Relaxed structures from a DFT study of Be on Ga's site at the As core of the 90° Shockley partial in GaAs (F-43m)

They can include metastable forms and reference structures, such as a clean host or a free molecule. Learned potentials proposed many of the starting structures, and made any amorphous part.

The defect in the dipole's cell (As288BeGa287, net moment 1 μB), relaxed in r2SCAN:
576
Lattice="19.6274 -19.6999 0.0151 21.968 19.6999 -0.0305 0 0 16.0337" pbc="T T T"
Ga 22.718 -15.992 0.008
As 22.621 -13.536 0.006
Ga 17.994 -12.711 0.009
As 10.98 -10.259 0.02
As 17.967 -10.25 0.007
Ga 20.286 -9.433 0.005
As 20.325 -6.974 0.006
As 27.206 -6.985 0
Ga 29.51 -6.188 0.018
Ga 8.598 -6.123 0.015
Ga 15.702 -6.143 0.001
Ga 22.643 -6.15 0.002
As 8.505 -3.662 0.016
As 15.83 -3.684 -0.003
As 22.766 -3.69 0.001
As 29.575 -3.735 0.011
Ga 3.808 -2.87 0.011
Ga 18.191 -2.869 0.002
Ga 25.088 -2.859 -0.007
As 18.531 -0.423 0.002
Ga 1.102 0.418 0.012
As 35.437 2.822 -0.008
As 21.146 2.873 -0.004
As 14.357 3.002 -0.007
Ga 30.63 3.58 0.035
Ga 23.481 3.707 -0.007
Ga 37.739 3.706 -0.017
Ga 16.644 3.754 -0.001
As 30.609 6.079 0.023
As 16.711 6.188 0.006
As 23.587 6.162 -0.003
Ga 32.936 6.948 -0.007
Ga 19.006 6.995 -0.002
Ga 25.92 6.971 0
As 12.133 9.414 -0.012
As 19.023 9.441 0.002
As 25.95 9.435 -0.003
Ga 14.43 10.212 0.028
Ga 21.321 10.266 -0.007
Ga 28.277 10.254 0.008
As 21.279 12.721 -0.011
As 28.248 12.722 -0.007
Ga 16.679 13.483 -0.014
Ga 23.582 13.542 -0.014
As 23.471 15.999 -0.025
Ga 18.834 16.805 -0.026
As 3.452 -0.416 0.068
Ga 7.899 0.413 0.063
As 14.401 12.648 0.069
Ga 31.879 -2.954 0.205
Ga 13.895 0.619 0.258
As 32.432 -0.556 0.584
Ga 11.634 0.614 1.317
As 34.691 -0.606 1.71
Ga 12.177 -6.058 1.944
As 12.238 -3.572 1.857
As 28.795 -0.474 1.946
Ga 24.334 0.426 1.932
As 10.969 2.934 1.898
Ga 8.702 7.015 1.947
As 16.976 -16.817 2.004
Ga 19.279 -15.985 2.011
As 19.166 -13.533 2.01
As 26.044 -13.503 1.989
Ga 14.465 -12.749 2.013
Ga 21.47 -12.713 2.008
As 14.465 -10.264 2.008
As 21.438 -10.258 2.006
As 28.306 -10.255 1.99
Ga 30.616 -9.501 2.002
Ga 9.818 -9.398 2.027
Ga 16.799 -9.435 2.013
Ga 23.74 -9.431 2.006
As 30.606 -7.076 2.008
As 16.841 -6.965 2.019
As 23.77 -6.979 2.005
As 9.828 -6.903 2.015
Ga 19.178 -6.152 2.012
Ga 26.075 -6.171 2.001
As 5.022 -3.674 2.023
As 19.307 -3.691 2.017
As 26.169 -3.716 1.998
Ga 35.091 -3.016 1.997
Ga 21.646 -2.857 2.002
Ga 28.475 -2.928 2.007
Ga 14.68 -2.816 1.981
As 21.975 -0.409 1.985
Ga 17.496 0.421 2.028
Ga 39.254 0.429 1.954
As 4.235 2.874 1.997
As 17.718 2.875 2.005
As 24.644 2.873 1.987
Ga 34.147 3.561 1.997
Ga 20.026 3.702 2.003
Ga 27.024 3.663 1.99
Ga 6.488 3.759 1.961
Ga 13.213 3.824 1.973
As 27.093 6.134 1.999
As 34.1 6.068 1.99
As 13.27 6.241 2.003
As 20.13 6.157 2.003
Ga 29.447 6.926 2.031
Ga 15.576 6.988 2.011
Ga 22.441 6.987 2.002
As 15.58 9.423 2.026
As 22.473 9.445 2
As 29.466 9.42 2.011
Ga 17.87 10.248 2.006
Ga 24.789 10.268 2
As 17.826 12.696 2.001
As 24.76 12.73 1.994
Ga 20.112 13.528 1.993
Ga 27.079 13.563 1.999
As 19.998 15.981 1.977
Ga 22.278 16.816 1.976
As 21.952 19.273 1.975
Ga 32.887 -6.281 2.11
Ga 7.343 -2.801 2.061
As 15.197 -0.401 2.063
Ga 4.638 0.427 2.06
As 31.709 2.76 2.129
As 32.843 -3.853 2.226
As 7.026 -0.346 2.2
Ga 31.071 0.36 2.391
As 11.758 -0.365 3.652
Ga 11.18 -2.76 3.915
As 38.064 -0.428 3.905
Ga 27.657 0.403 3.9
Ga 35.668 0.409 3.851
Ga 9.857 3.808 3.929
As 9.845 6.237 3.945
As 20.435 -16.823 4.014
Ga 22.724 -15.991 4.017
As 15.673 -13.545 4.012
As 22.615 -13.541 4.013
Ga 17.994 -12.72 4.012
Ga 24.905 -12.718 4.007
As 10.982 -10.266 4.025
As 17.97 -10.259 4.012
As 24.864 -10.273 4.008
Ga 27.16 -9.474 3.999
Ga 13.304 -9.393 4.004
Ga 20.288 -9.44 4.011
As 20.328 -6.982 4.01
As 27.159 -7.042 4.006
As 13.324 -6.901 3.984
Ga 29.469 -6.329 4.011
Ga 22.642 -6.152 4.007
Ga 15.681 -6.112 4.02
Ga 8.672 -6.013 4.026
As 29.461 -3.916 4
As 36.227 -3.76 4.021
As 22.763 -3.697 4.004
As 15.779 -3.644 4.03
As 8.695 -3.501 4.029
Ga 3.782 -2.882 4.016
Ga 25.08 -2.874 3.998
Ga 18.162 -2.85 4.018
As 3.442 -0.425 4.014
As 25.353 -0.421 3.974
Ga 1.118 0.422 3.988
Ga 20.875 0.424 4.021
As 28.155 2.827 4.023
As 14.289 2.878 3.961
As 21.158 2.874 4.004
As 35.411 2.855 3.989
As 7.573 2.996 3.988
Ga 16.587 3.692 4.004
Ga 23.495 3.702 3.995
Ga 37.747 3.695 3.973
As 16.683 6.144 4.014
As 23.6 6.164 4.001
Ga 32.942 6.937 4.004
Ga 12.137 7.023 4.005
Ga 18.984 6.967 4.006
Ga 25.933 6.982 4
As 12.128 9.448 4.01
As 19.011 9.419 4.005
As 25.972 9.454 4
Ga 14.438 10.204 4.037
Ga 21.31 10.252 4.004
Ga 28.305 10.29 4.007
As 21.27 12.708 3.997
As 28.306 12.778 3.997
Ga 16.683 13.491 4.014
Ga 23.571 13.531 3.994
As 23.452 15.987 3.983
Ga 18.842 16.822 3.974
As 18.52 -0.405 4.071
Ga 14.059 0.41 4.053
Ga 30.582 3.598 4.124
As 30.6 6.089 4.07
As 14.417 12.632 4.074
Ga 31.672 -3.038 4.24
Ga 8.058 0.609 4.274
As 31.164 -0.635 4.748
Ga 10.313 0.606 5.338
As 28.865 -0.621 5.76
As 34.778 -0.479 5.92
Ga 39.24 0.419 5.919
As 10.942 2.927 5.91
As 16.956 -16.824 6.012
Ga 19.266 -15.996 6.017
As 19.158 -13.54 6.02
As 26.042 -13.501 6.024
Ga 14.505 -12.707 6.017
Ga 21.464 -12.721 6.019
As 21.43 -10.266 6.018
As 28.308 -10.257 6.003
As 14.484 -10.236 6.006
Ga 30.61 -9.478 6.031
Ga 9.819 -9.402 6.029
Ga 16.814 -9.425 6.015
Ga 23.732 -9.441 6.011
As 30.603 -7.051 6.04
As 16.854 -6.964 6.01
As 23.757 -6.992 6.014
As 9.828 -6.907 6.028
Ga 19.188 -6.151 6.013
Ga 26.062 -6.2 6.012
Ga 12.174 -6.059 6.008
As 26.132 -3.754 6.012
As 4.998 -3.702 6.012
As 19.317 -3.695 6.01
As 12.228 -3.568 6.005
Ga 28.434 -3.024 5.987
Ga 21.656 -2.862 6.011
Ga 35.075 -2.942 6.014
Ga 7.307 -2.823 6.013
As 21.989 -0.415 6.018
Ga 4.471 0.424 6.045
Ga 24.315 0.437 6.001
As 4.231 2.882 6.009
As 17.7 2.868 6.012
As 24.627 2.882 6.01
Ga 13.234 3.723 5.972
Ga 20.02 3.692 6.006
Ga 26.988 3.693 6.003
Ga 34.235 3.682 6.035
Ga 6.495 3.76 6.018
As 34.153 6.148 6.01
As 13.257 6.169 5.993
As 20.125 6.151 6.009
As 27.082 6.155 6.014
Ga 8.707 7.007 5.966
Ga 15.556 6.967 6.018
Ga 22.44 6.976 6.005
Ga 29.428 6.962 6.049
As 15.573 9.408 6.038
As 22.47 9.435 6.006
As 29.459 9.443 6.022
Ga 17.868 10.227 6.01
Ga 24.787 10.254 6.004
As 17.835 12.672 6.006
As 24.751 12.715 5.997
Ga 20.113 13.531 5.999
Ga 27.068 13.54 5.995
As 20 15.989 5.984
Ga 22.282 16.825 5.986
As 21.97 19.285 5.959
Ga 32.899 -6.285 6.093
Ga 14.641 -2.787 6.057
As 6.761 -0.407 6.095
Ga 17.333 0.425 6.07
As 32.864 -3.854 6.174
As 14.935 -0.335 6.197
As 31.909 2.817 6.153
Ga 32.549 0.432 6.459
As 10.191 -0.393 7.656
Ga 10.82 -2.786 7.915
As 25.52 -0.421 7.943
Ga 27.925 0.413 7.91
Ga 35.926 0.389 7.88
Ga 9.871 3.777 7.929
As 20.428 -16.824 8.024
Ga 22.718 -15.993 8.025
As 15.677 -13.533 8.027
As 22.621 -13.537 8.023
Ga 17.997 -12.71 8.027
Ga 24.902 -12.676 8.017
As 10.981 -10.257 8.038
As 17.968 -10.249 8.024
As 24.878 -10.234 8.017
Ga 13.313 -9.42 8.015
Ga 20.287 -9.433 8.022
Ga 27.182 -9.433 8.007
As 20.325 -6.973 8.023
As 27.203 -6.987 8.018
As 13.354 -6.944 7.991
Ga 29.507 -6.194 8.038
Ga 8.597 -6.124 8.033
Ga 15.703 -6.142 8.018
Ga 22.644 -6.15 8.02
As 36.223 -3.792 8.003
As 8.505 -3.662 8.033
As 15.83 -3.684 8.014
As 22.768 -3.69 8.019
As 29.565 -3.739 8.033
Ga 3.807 -2.87 8.027
Ga 18.192 -2.868 8.019
Ga 25.091 -2.861 8.013
As 18.533 -0.423 8.019
As 38.225 -0.437 7.961
Ga 1.099 0.418 8.031
Ga 20.86 0.425 8.004
As 35.443 2.825 8.021
As 7.626 2.886 7.999
As 21.147 2.873 8.014
As 28.195 2.854 7.987
As 14.357 3.002 8.01
Ga 23.483 3.707 8.013
Ga 37.752 3.708 8.003
Ga 16.644 3.754 8.015
As 30.606 6.096 8.05
As 9.84 6.209 7.965
As 16.71 6.189 8.022
As 23.587 6.163 8.015
Ga 32.942 6.95 8.019
Ga 12.138 6.986 7.995
Ga 19.006 6.996 8.015
Ga 25.919 6.972 8.021
As 12.133 9.414 8.006
As 19.022 9.442 8.019
As 25.95 9.435 8.015
Ga 14.429 10.212 8.044
Ga 21.321 10.266 8.01
Ga 28.278 10.252 8.028
As 21.278 12.721 8.005
As 28.248 12.721 8.01
Ga 16.686 13.468 8.006
Ga 23.582 13.542 8.003
As 23.47 15.999 7.992
Ga 18.844 16.799 7.994
As 3.45 -0.417 8.085
Ga 7.898 0.413 8.079
Ga 30.601 3.607 8.116
As 14.401 12.65 8.088
Ga 31.878 -3.01 8.24
Ga 13.895 0.619 8.274
As 32.428 -0.621 8.752
Ga 11.634 0.614 9.332
As 34.723 -0.613 9.759
As 12.238 -3.571 9.873
As 10.968 2.934 9.915
As 16.977 -16.817 10.028
Ga 19.279 -15.985 10.03
As 19.167 -13.533 10.028
As 26.044 -13.502 10.006
Ga 14.466 -12.749 10.033
Ga 21.471 -12.712 10.025
As 14.466 -10.264 10.026
As 21.438 -10.258 10.024
As 28.307 -10.254 10.008
Ga 30.616 -9.5 10.02
Ga 9.818 -9.398 10.047
Ga 16.799 -9.435 10.031
Ga 23.74 -9.43 10.024
As 30.606 -7.075 10.027
As 16.841 -6.965 10.036
As 23.771 -6.979 10.023
As 9.828 -6.903 10.032
Ga 19.178 -6.152 10.029
Ga 26.077 -6.17 10.02
Ga 12.177 -6.058 9.962
As 5.022 -3.673 10.04
As 19.308 -3.691 10.034
As 26.172 -3.715 10.017
Ga 35.101 -3.032 10.024
Ga 21.648 -2.857 10.02
Ga 28.478 -2.926 10.038
Ga 14.68 -2.816 9.998
As 28.816 -0.475 9.981
As 21.98 -0.409 10.002
Ga 17.496 0.421 10.044
Ga 24.342 0.426 9.955
Ga 39.259 0.43 9.991
As 4.235 2.874 10.014
As 17.718 2.875 10.021
As 24.647 2.873 10.007
Ga 34.151 3.559 10.034
Ga 20.025 3.703 10.02
Ga 27.027 3.663 10.025
Ga 6.488 3.759 9.977
Ga 13.213 3.824 9.99
As 27.094 6.134 10.019
As 34.101 6.066 10.014
As 13.27 6.241 10.02
As 20.13 6.158 10.02
Ga 8.702 7.016 9.965
Ga 15.576 6.988 10.027
Ga 22.44 6.988 10.02
As 15.581 9.422 10.043
As 22.473 9.446 10.017
As 29.466 9.421 10.032
Ga 17.87 10.247 10.026
Ga 24.789 10.268 10.017
As 17.827 12.694 10.026
As 24.76 12.731 10.01
Ga 20.113 13.527 10.012
Ga 27.079 13.563 10.016
As 20 15.979 10.001
Ga 22.279 16.816 9.995
As 21.956 19.273 9.998
Ga 32.889 -6.287 10.137
Ga 7.342 -2.802 10.078
As 15.197 -0.401 10.08
Ga 4.638 0.427 10.076
Ga 29.447 6.928 10.066
As 7.026 -0.346 10.216
As 31.715 2.759 10.169
As 32.848 -3.859 10.272
Ga 31.068 0.37 10.543
As 11.757 -0.364 11.668
Ga 11.18 -2.76 11.932
As 38.058 -0.43 11.933
Ga 27.67 0.404 11.936
Ga 35.655 0.395 11.94
Ga 9.857 3.808 11.945
As 20.436 -16.822 12.032
Ga 22.725 -15.989 12.034
As 15.672 -13.547 12.032
As 22.616 -13.54 12.03
Ga 17.992 -12.72 12.031
Ga 24.906 -12.716 12.024
As 10.982 -10.268 12.043
As 17.969 -10.26 12.03
As 24.867 -10.271 12.025
Ga 27.162 -9.47 12.016
Ga 13.302 -9.394 12.023
Ga 20.288 -9.44 12.028
As 20.328 -6.982 12.028
As 27.165 -7.037 12.024
As 13.324 -6.902 12.001
Ga 29.474 -6.316 12.032
Ga 22.642 -6.152 12.025
Ga 15.68 -6.113 12.037
Ga 8.672 -6.012 12.043
As 29.476 -3.903 12.024
As 22.764 -3.696 12.022
As 15.778 -3.644 12.047
As 8.695 -3.501 12.045
Ga 3.783 -2.882 12.033
Ga 25.082 -2.873 12.018
Ga 18.162 -2.85 12.034
As 3.445 -0.425 12.032
As 25.363 -0.422 11.995
Ga 1.122 0.423 12.009
Ga 20.874 0.424 12.036
As 28.174 2.826 12.047
As 35.409 2.847 12.022
As 14.289 2.878 11.977
As 21.157 2.874 12.02
As 7.573 2.996 12.004
Ga 16.587 3.692 12.02
Ga 23.494 3.702 12.014
Ga 37.738 3.693 11.995
As 16.683 6.144 12.03
As 9.846 6.236 11.962
As 23.599 6.164 12.017
Ga 32.938 6.934 12.03
Ga 12.137 7.023 12.022
Ga 18.984 6.967 12.023
Ga 25.933 6.982 12.02
As 12.129 9.447 12.028
As 19.011 9.418 12.024
As 25.971 9.454 12.017
Ga 21.31 10.253 12.021
Ga 28.304 10.293 12.026
As 21.27 12.708 12.016
As 28.306 12.78 12.014
Ga 16.682 13.498 12.038
Ga 23.572 13.531 12.011
As 23.453 15.986 12.001
Ga 18.84 16.822 11.997
As 36.223 -3.754 12.057
As 18.519 -0.405 12.087
Ga 14.058 0.41 12.07
As 30.603 6.074 12.094
Ga 14.439 10.201 12.055
As 14.42 12.627 12.097
Ga 30.625 3.576 12.209
Ga 31.673 -2.985 12.281
Ga 8.058 0.609 12.29
As 31.248 -0.588 12.886
Ga 10.314 0.606 13.356
As 28.893 -0.613 13.787
As 34.622 -0.449 13.947
Ga 39.239 0.418 13.94
As 10.942 2.927 13.927
As 16.955 -16.825 14.031
Ga 19.264 -15.996 14.034
As 19.158 -13.54 14.037
As 26.043 -13.501 14.041
Ga 14.492 -12.717 14.035
Ga 21.464 -12.721 14.036
As 21.431 -10.265 14.035
As 28.308 -10.257 14.02
As 14.48 -10.244 14.022
Ga 30.609 -9.477 14.048
Ga 9.818 -9.401 14.046
Ga 16.81 -9.429 14.031
Ga 23.733 -9.439 14.028
As 16.852 -6.966 14.027
As 23.759 -6.99 14.031
As 9.828 -6.907 14.044
Ga 19.186 -6.153 14.03
Ga 26.065 -6.195 14.029
Ga 12.174 -6.059 14.024
As 4.999 -3.701 14.029
As 19.316 -3.696 14.026
As 26.137 -3.75 14.03
As 12.228 -3.568 14.021
Ga 28.438 -3.01 14.007
Ga 21.654 -2.863 14.027
Ga 35.052 -2.884 14.029
Ga 7.308 -2.823 14.03
As 21.986 -0.416 14.033
Ga 24.311 0.437 14.016
As 4.231 2.882 14.026
As 17.699 2.868 14.029
As 24.627 2.881 14.025
Ga 13.234 3.723 13.989
Ga 20.019 3.691 14.022
Ga 26.991 3.688 14.019
Ga 6.496 3.761 14.034
As 20.125 6.15 14.026
As 34.143 6.125 14.027
As 13.257 6.168 14.01
As 27.084 6.153 14.03
Ga 8.707 7.007 13.983
Ga 15.557 6.966 14.036
Ga 22.439 6.976 14.021
As 22.47 9.435 14.023
As 29.459 9.442 14.038
Ga 17.868 10.228 14.029
Ga 24.787 10.255 14.021
As 17.835 12.673 14.026
As 24.752 12.715 14.014
Ga 20.113 13.532 14.017
Ga 27.068 13.541 14.012
As 20 15.989 14.004
Ga 22.281 16.825 14.004
As 21.971 19.285 13.977
As 30.604 -7.052 14.057
Ga 32.898 -6.28 14.11
Ga 14.64 -2.787 14.073
As 6.763 -0.407 14.113
Ga 4.473 0.424 14.063
Ga 17.332 0.425 14.086
Ga 34.175 3.648 14.055
Ga 29.433 6.96 14.065
As 15.574 9.405 14.056
As 32.863 -3.859 14.193
As 14.934 -0.335 14.213
As 31.917 2.65 14.172
Be 32.546 0.403 14.445
As 10.192 -0.393 15.674
Ga 10.821 -2.786 15.932
Ga 27.915 0.411 15.901
Ga 35.886 0.379 15.853
Ga 9.871 3.777 15.946
As 20.429 -16.824 16.04
As 15.675 -13.534 16.041
Ga 24.903 -12.675 16.033
As 24.879 -10.233 16.033
Ga 13.311 -9.421 16.03
Ga 27.183 -9.431 16.024
As 13.354 -6.945 16.008
As 36.21 -3.777 16.008
As 25.511 -0.42 15.958
As 38.199 -0.435 15.966
Ga 20.857 0.425 16.019
As 7.626 2.886 16.016
As 28.202 2.851 15.998
As 9.84 6.208 15.981
Ga 12.139 6.985 16.012
